Relaxed surfaces of Ce2TeI2 (R-3m)

Miller indices refer to the conventional cell with roughly a = 4.5 Å, c = 35.5 Å. A slab's termination, or an adsorbate's site, needn't be the most stable one. Unless it was free, the lattice is the bulk crystal's, which may come from another functional.

A (0001) slab (2 Ce, 2 I and 1 Te atoms, net moment 2.8 μB), relaxed in RPBE:
5
Lattice="4.4389 0 0 2.1719 3.8712 0 0 0 23.1637" pbc="T T F"
I 0.033 0.019 7.666
Ce 2.249 1.317 9.727
Te 4.467 2.616 11.582
Ce 0.074 0.043 13.437
I 2.29 1.341 15.497

A (0001) slab with N added as an adsorbate (6 Ce, 6 I, 1 N and 3 Te atoms, net moment 3.5 μB), relaxed in RPBE with the first 9 atoms held:
16
Lattice="6.6108 3.8712 0 -0.0951 7.7425 0 0 0 23.1637" pbc="T T F"
I 0.033 0.019 6.416
I 2.205 3.891 6.416
I 4.377 7.762 6.416
Ce 2.249 1.317 8.477
Ce -0.018 5.188 8.477
Ce 4.421 5.188 8.477
Te 0.028 2.616 10.332
Te 4.467 2.616 10.332
Te 2.2 6.487 10.332
Ce 0.22 0.129 12.224
N 2.029 1.188 12.653
Ce 2.272 3.378 12.701
Ce 3.963 8.071 12.701
I 0.214 5.308 14.266
I 4.639 5.332 14.266
I 3.27 1.915 15.496

A (0001) slab with N added as an adsorbate (6 Ce, 6 I, 1 N and 3 Te atoms, net moment 8.1 μB), relaxed in RPBE with the first 9 atoms held:
16
Lattice="6.6108 3.8712 0 -0.0951 7.7425 0 0 0 23.1637" pbc="T T F"
I 0.033 0.019 6.416
I 2.205 3.891 6.416
I 4.377 7.762 6.416
Ce 2.249 1.317 8.477
Ce -0.018 5.188 8.477
Ce 4.421 5.188 8.477
Te 0.028 2.616 10.332
Te 4.467 2.616 10.332
Te 2.2 6.487 10.332
Ce 2.592 3.694 12.636
Ce 6.333 3.713 12.632
Ce 4.39 8.203 12.64
N 4.47 2.622 13.11
I 1.91 1.125 14.625
I 0.367 4.999 14.582
I 4.438 5.622 14.584

A (0001) slab (6 Ce, 6 I and 3 Te atoms, net moment 2.8 μB), relaxed in RPBE with the first 9 atoms held:
15
Lattice="6.6108 3.8712 0 -0.0951 7.7425 0 0 0 23.1637" pbc="T T F"
I 0.033 0.019 6.416
I 2.205 3.891 6.416
I 4.377 7.762 6.416
Ce 2.249 1.317 8.477
Ce -0.018 5.188 8.477
Ce 4.421 5.188 8.477
Te 0.028 2.616 10.332
Te 4.467 2.616 10.332
Te 2.2 6.487 10.332
Ce 0.075 0.044 12.185
Ce 2.246 3.914 12.183
Ce 4.418 7.786 12.183
I 2.293 1.343 14.244
I 0.022 5.21 14.241
I 4.46 5.212 14.241

A (0001) slab with C added as an adsorbate (1 C, 6 Ce, 6 I and 3 Te atoms, net moment 7.5 μB), relaxed in RPBE with the first 9 atoms held:
16
Lattice="6.6108 3.8712 0 -0.0951 7.7425 0 0 0 23.1637" pbc="T T F"
I 0.033 0.019 6.416
I 2.205 3.891 6.416
I 4.377 7.762 6.416
Ce 2.249 1.317 8.477
Ce -0.018 5.188 8.477
Ce 4.421 5.188 8.477
Te 0.028 2.616 10.332
Te 4.467 2.616 10.332
Te 2.2 6.487 10.332
Ce 2.381 3.995 12.238
C 4.246 5.087 12.538
Ce 6.272 4.183 12.646
Ce 4.449 7.296 12.647
I 0.179 5.323 14.259
I 2.366 9.17 14.258
I 5.373 5.747 15.407

A (0001) slab with C added as an adsorbate (1 C, 6 Ce, 6 I and 3 Te atoms, net moment 7.2 μB), relaxed in RPBE with the first 9 atoms held:
16
Lattice="6.6108 3.8712 0 -0.0951 7.7425 0 0 0 23.1637" pbc="T T F"
I 0.033 0.019 6.416
I 2.205 3.891 6.416
I 4.377 7.762 6.416
Ce 2.249 1.317 8.477
Ce -0.018 5.188 8.477
Ce 4.421 5.188 8.477
Te 0.028 2.616 10.332
Te 4.467 2.616 10.332
Te 2.2 6.487 10.332
Ce 2.504 3.742 12.498
Ce 6.421 3.76 12.497
Ce 4.394 8.094 12.498
C 4.47 2.617 12.719
I 0.289 5.041 14.487
I 4.444 5.528 14.486
I 1.899 8.909 14.521

A (0001) slab (6 Ce, 6 I and 3 Te atoms, net moment 8.4 μB), relaxed in RPBE with the first 9 atoms held:
15
Lattice="6.6108 3.8712 0 -0.0951 7.7425 0 0 0 23.1637" pbc="T T F"
I 0.033 0.019 6.416
I 2.205 3.891 6.416
I 4.377 7.762 6.416
Ce 2.249 1.317 8.477
Ce -0.018 5.188 8.477
Ce 4.421 5.188 8.477
Te 0.028 2.616 10.332
Te 4.467 2.616 10.332
Te 2.2 6.487 10.332
Ce 2.246 3.915 12.183
Ce -0.021 7.785 12.183
Ce 4.417 7.786 12.183
I 2.29 1.341 14.244
I 0.023 5.212 14.244
I 4.46 5.211 14.243

A (0001) slab (2 Ce, 2 I and 1 Te atoms, net moment 2.7 μB), relaxed in r2SCAN+rVV10:
5
Lattice="4.4389 0 0 2.1719 3.8712 0 0 0 23.1979" pbc="T T F"
I 0.039 0.023 7.774
Ce 2.247 1.316 9.791
Te 4.467 2.616 11.599
Ce 0.076 0.044 13.407
I 2.283 1.337 15.424

A (0 1 -1 11) slab (10 Ce, 10 I and 5 Te atoms, net moment 13.1 μB), relaxed in r2SCAN+rVV10 with the first 9 atoms held:
25
Lattice="4.4862 0 0 2.2431 17.7552 0 0 0 27.9035" pbc="T T F"
Ce 4.486 7.794 12.227
I 2.243 16.093 12.515
I 2.243 10.037 13.026
Ce 2.243 0.581 13.314
Te 4.486 2.68 13.952
Ce 2.243 4.779 14.589
I 4.486 13.078 14.877
I 4.486 7.022 15.389
Ce 2.243 15.321 15.677
I 4.496 4.506 7.705
Ce 2.254 6.616 8.798
Te 4.494 8.824 9.027
Ce 2.242 10.79 10.017
I 2.236 1.409 10.143
I 4.487 13.056 10.178
Ce 4.486 3.678 10.907
Te 2.241 5.703 11.677
Te 4.488 17.412 16.226
Ce 4.486 1.682 16.996
I 2.242 10.059 17.725
I 2.25 3.95 17.76
Ce 4.487 12.324 17.886
Te 2.235 14.291 18.876
Ce 4.475 16.498 19.106
I 4.476 0.853 20.198
